Relaxed structures: P212121 Ag2SiO3(001) on I4/mmm Ca4P2O(001)

2 cells of Ag2SiO3(001) on 3 of Ca4P2O(001), with [100] along [010]; the film is strained by −1.5% and −3.9% in the plane and +4.4% along its normal. The learned potential PET-MAD placed the film on the substrate, for up to three pairs of terminations. DFT then relaxed up to 6 Å on each side of the interface, with the rest of the substrate held and the rest of the film rigid, and the same atoms of each slab alone.

The interface (40 Ag, 36 Ca, 69 O, 18 P and 20 Si atoms), relaxed in r2SCAN+rVV10:
183
Lattice="4.4829 0 0 0 13.4488 0 0 0 61.44" pbc="T T F"
Ca 0.003 0.005 6.718
Ca 0.003 4.488 6.718
Ca 0.003 8.971 6.718
P 2.236 2.239 7.166
P 2.236 6.722 7.166
P 2.236 11.205 7.166
Ca 2.239 -0.001 9.228
Ca 4.48 2.241 9.231
Ca 2.239 4.482 9.228
O 4.482 4.481 9.187
Ca 4.48 6.724 9.231
Ca 2.239 8.965 9.228
O 4.482 8.964 9.187
Ca 4.48 11.207 9.231
O 4.482 13.447 9.187
P 2.241 2.241 11.287
P 2.241 6.724 11.287
P 2.241 11.207 11.287
Ca 0 0 11.847
Ca 0 4.483 11.847
Ca 0 8.966 11.847
Ca 2.241 2.241 14.15
Ca 2.241 6.724 14.15
Ca 2.241 11.207 14.15
P 0 0 14.71
P 0 4.483 14.71
P 0 8.966 14.71
Ca 2.241 0 16.75
Ca 0 2.241 16.75
O 2.241 2.241 16.75
Ca 2.241 4.483 16.75
Ca 0 6.724 16.75
O 2.241 6.724 16.75
Ca 2.241 8.966 16.75
Ca 0 11.207 16.75
O 2.241 11.207 16.75
P 0 0 18.791
P 0 4.483 18.791
P 0 8.966 18.791
Ca 2.241 2.241 19.351
Ca 2.241 6.724 19.351
Ca 2.241 11.207 19.351
Ca 0 0 21.654
Ca 0 4.483 21.654
Ca 0 8.966 21.654
P 2.241 2.241 22.214
P 2.241 6.724 22.214
P 2.241 11.207 22.214
O 4.47 8.967 24.02
O 0.003 4.486 24.124
Ca 4.479 2.255 24.248
Ca 2.245 4.517 24.221
Ca 4.479 6.742 24.174
Ca 2.241 13.431 24.228
Ca 2.227 8.948 24.274
Ca 4.481 11.162 24.31
O 4.482 13.434 24.251
P 2.218 2.286 26.237
P 2.229 6.727 26.151
P 2.261 11.16 26.345
Ca 0.04 0.01 26.874
Ca 0.057 4.655 26.878
Ca 4.306 8.572 27.214
Ag 2.304 2.058 28.599
Ag 1.802 11.058 28.68
O 0.334 5.461 28.871
O 0.454 0.146 28.981
O 3.861 7.941 29.292
Ag 4.471 3.456 29.762
Si 4.184 6.496 29.927
Si 4.194 0.271 30.375
Ag 3.848 9.822 30.429
O 3.073 12.536 30.542
O 3.45 1.689 30.634
O 2.937 5.681 30.584
O 1.304 10.804 30.995
O 0.707 6.753 31.252
Si 1.883 12.19 31.604
O 0.779 13.408 31.608
O 1.053 4.125 31.715
Si 1.771 5.552 31.693
Ag 1.876 8.741 32.015
Ag 2.052 2.108 32.29
O 2.464 12.114 33.12
O 2.384 5.859 33.173
Ag 3.858 3.987 33.373
Ag 3.837 10.467 33.405
Ag 3.757 7.382 33.717
Ag 3.706 0.488 33.896
O 0.71 2.18 34.087
O 0.743 8.934 34.068
Ag 1.167 5.425 34.946
Ag 1.167 12.15 34.946
Si 1.395 2.105 35.556
Si 1.395 8.829 35.556
O 2.481 3.339 35.715
O 2.481 10.063 35.715
O 2.113 0.709 35.814
O 2.113 7.434 35.814
O 4.351 5 36.604
O 4.351 11.725 36.604
O 0.24 2.371 36.702
O 0.24 9.095 36.702
Si 3.635 3.603 36.862
Si 3.635 10.328 36.862
Ag 3.405 0.278 37.476
Ag 3.405 7.002 37.476
O 2.966 3.493 38.342
O 2.966 10.217 38.342
Ag 1.509 5.173 38.555
Ag 1.509 11.898 38.555
Ag 1.67 1.812 39.065
Ag 1.67 8.536 39.065
O 0.212 0.127 39.273
O 0.212 6.852 39.273
Ag 4.252 3.639 40.143
Ag 4.252 10.363 40.143
Si 4.026 0.238 40.754
Si 4.026 6.962 40.754
O 2.939 5.729 40.917
O 2.939 12.453 40.917
O 3.306 1.632 41.009
O 3.306 8.357 41.009
O 1.066 4.069 41.804
O 1.066 10.794 41.804
O 0.697 6.7 41.901
O 0.697 13.425 41.901
Si 1.782 5.466 42.062
Si 1.782 12.19 42.062
Ag 2.013 2.063 42.673
Ag 2.013 8.788 42.673
O 2.451 5.574 43.542
O 2.451 12.299 43.542
Ag 3.915 3.892 43.74
Ag 3.915 10.617 43.74
Ag 3.745 0.531 44.272
Ag 3.745 7.256 44.272
O 0.725 2.213 44.47
O 0.725 8.937 44.47
Ag 1.167 5.425 45.34
Ag 1.167 12.15 45.34
Si 1.395 2.105 45.95
Si 1.395 8.829 45.95
O 2.481 3.339 46.109
O 2.481 10.063 46.109
O 2.113 0.709 46.208
O 2.113 7.434 46.208
O 4.351 5 46.998
O 4.351 11.725 46.998
O 0.24 2.371 47.096
O 0.24 9.095 47.096
Si 3.635 3.603 47.256
Si 3.635 10.328 47.256
Ag 3.405 0.278 47.87
Ag 3.405 7.002 47.87
O 2.966 3.5 48.726
O 2.966 10.224 48.726
Ag 1.555 5.122 49.062
Ag 1.555 11.847 49.062
Ag 1.495 1.777 49.353
Ag 1.495 8.501 49.353
O 0.098 6.594 49.708
O 0.098 13.318 49.708
Ag 4.178 3.782 50.669
Ag 4.178 10.506 50.669
O 3.221 1.65 51.039
O 3.221 8.374 51.039
Si 3.946 0.241 51.163
Si 3.946 6.965 51.163
O 2.881 5.816 51.667
O 2.881 12.54 51.667
Ag 1.867 2.747 52.174
Ag 1.867 9.471 52.174
O 0.657 0.329 52.278
O 0.657 7.053 52.278
O 0.774 4.446 52.605
O 0.774 11.171 52.605
Si 1.639 5.801 52.762
Si 1.639 12.526 52.762
O 2.037 6.089 54.295
O 2.037 12.813 54.295
Ag 4.182 6.032 54.664
Ag 4.182 12.756 54.664

The strained slab of P212121 Ag2SiO3(001) alone (40 Ag, 60 O and 20 Si atoms), relaxed in r2SCAN+rVV10:
120
Lattice="4.4829 0 0 0 13.4488 0 0 0 40.32" pbc="T T F"
Ag 2.014 11.47 7.055
O 0.153 7.357 7.439
O 4.422 12.272 7.37
Ag 1.976 8.502 7.538
Ag 4.211 10.179 8.335
O 3.238 1.163 8.353
Si 3.929 13.203 8.634
Si 4.112 7.07 8.921
Ag 4.282 2.836 8.997
O 3.045 5.828 9.041
O 2.824 12.152 9.279
O 3.41 8.461 9.444
O 0.607 13.389 9.807
O 1.236 4.048 9.865
O 0.79 6.695 10.037
Si 1.89 5.475 10.147
O 0.838 10.792 10.339
Si 1.6 12.189 10.354
Ag 2.086 1.978 10.557
Ag 1.946 8.806 10.971
O 2.494 5.5 11.673
O 2.265 12.603 11.773
Ag 3.906 3.815 11.942
Ag 3.739 10.699 12.055
Ag 3.745 0.617 12.375
Ag 3.736 7.197 12.421
O 0.749 2.185 12.65
O 0.645 8.906 12.718
Ag 1.147 5.413 13.547
Ag 1.147 12.137 13.547
Si 1.375 2.093 14.157
Si 1.375 8.817 14.157
O 2.461 3.326 14.317
O 2.461 10.051 14.317
O 2.093 0.697 14.415
O 2.093 7.421 14.415
O 4.331 4.988 15.206
O 4.331 11.712 15.206
O 0.22 2.359 15.303
O 0.22 9.083 15.303
Si 3.616 3.591 15.463
Si 3.616 10.315 15.463
Ag 3.385 0.265 16.078
Ag 3.385 6.99 16.078
O 2.946 3.48 16.944
O 2.946 10.205 16.944
Ag 1.489 5.161 17.156
Ag 1.489 11.885 17.156
Ag 1.65 1.8 17.667
Ag 1.65 8.524 17.667
O 0.192 0.115 17.875
O 0.192 6.839 17.875
Ag 4.232 3.626 18.744
Ag 4.232 10.351 18.744
Si 4.006 0.225 19.355
Si 4.006 6.949 19.355
O 2.919 5.716 19.519
O 2.919 12.441 19.519
O 3.286 1.62 19.61
O 3.286 8.344 19.61
O 1.046 4.057 20.405
O 1.046 10.781 20.405
O 0.677 6.688 20.502
O 0.677 13.412 20.502
Si 1.762 5.454 20.663
Si 1.762 12.178 20.663
Ag 1.993 2.051 21.274
Ag 1.993 8.775 21.274
O 2.431 5.562 22.144
O 2.431 12.286 22.144
Ag 3.895 3.88 22.341
Ag 3.895 10.604 22.341
Ag 3.725 0.519 22.874
Ag 3.725 7.243 22.874
O 0.706 2.2 23.071
O 0.706 8.925 23.071
Ag 1.147 5.413 23.941
Ag 1.147 12.137 23.941
Si 1.375 2.093 24.552
Si 1.375 8.817 24.552
O 2.461 3.326 24.711
O 2.461 10.051 24.711
O 2.093 0.697 24.809
O 2.093 7.421 24.809
O 4.331 4.988 25.6
O 4.331 11.712 25.6
O 0.22 2.359 25.697
O 0.22 9.083 25.697
Si 3.616 3.591 25.857
Si 3.616 10.315 25.857
Ag 3.385 0.265 26.471
Ag 3.385 6.99 26.471
O 2.947 3.487 27.327
O 2.947 10.212 27.327
Ag 1.535 5.11 27.663
Ag 1.535 11.834 27.663
Ag 1.476 1.764 27.954
Ag 1.476 8.489 27.954
O 0.078 6.582 28.31
O 0.078 13.306 28.31
Ag 4.158 3.769 29.271
Ag 4.158 10.494 29.271
O 3.201 1.637 29.641
O 3.201 8.362 29.641
Si 3.926 0.229 29.765
Si 3.926 6.953 29.765
O 2.862 5.803 30.269
O 2.862 12.528 30.269
Ag 1.847 2.735 30.775
Ag 1.847 9.459 30.775
O 0.638 0.316 30.88
O 0.638 7.041 30.88
O 0.754 4.434 31.206
O 0.754 11.158 31.206
Si 1.62 5.789 31.364
Si 1.62 12.513 31.364
O 2.017 6.077 32.896
O 2.017 12.801 32.896
Ag 4.162 6.019 33.266
Ag 4.162 12.744 33.266
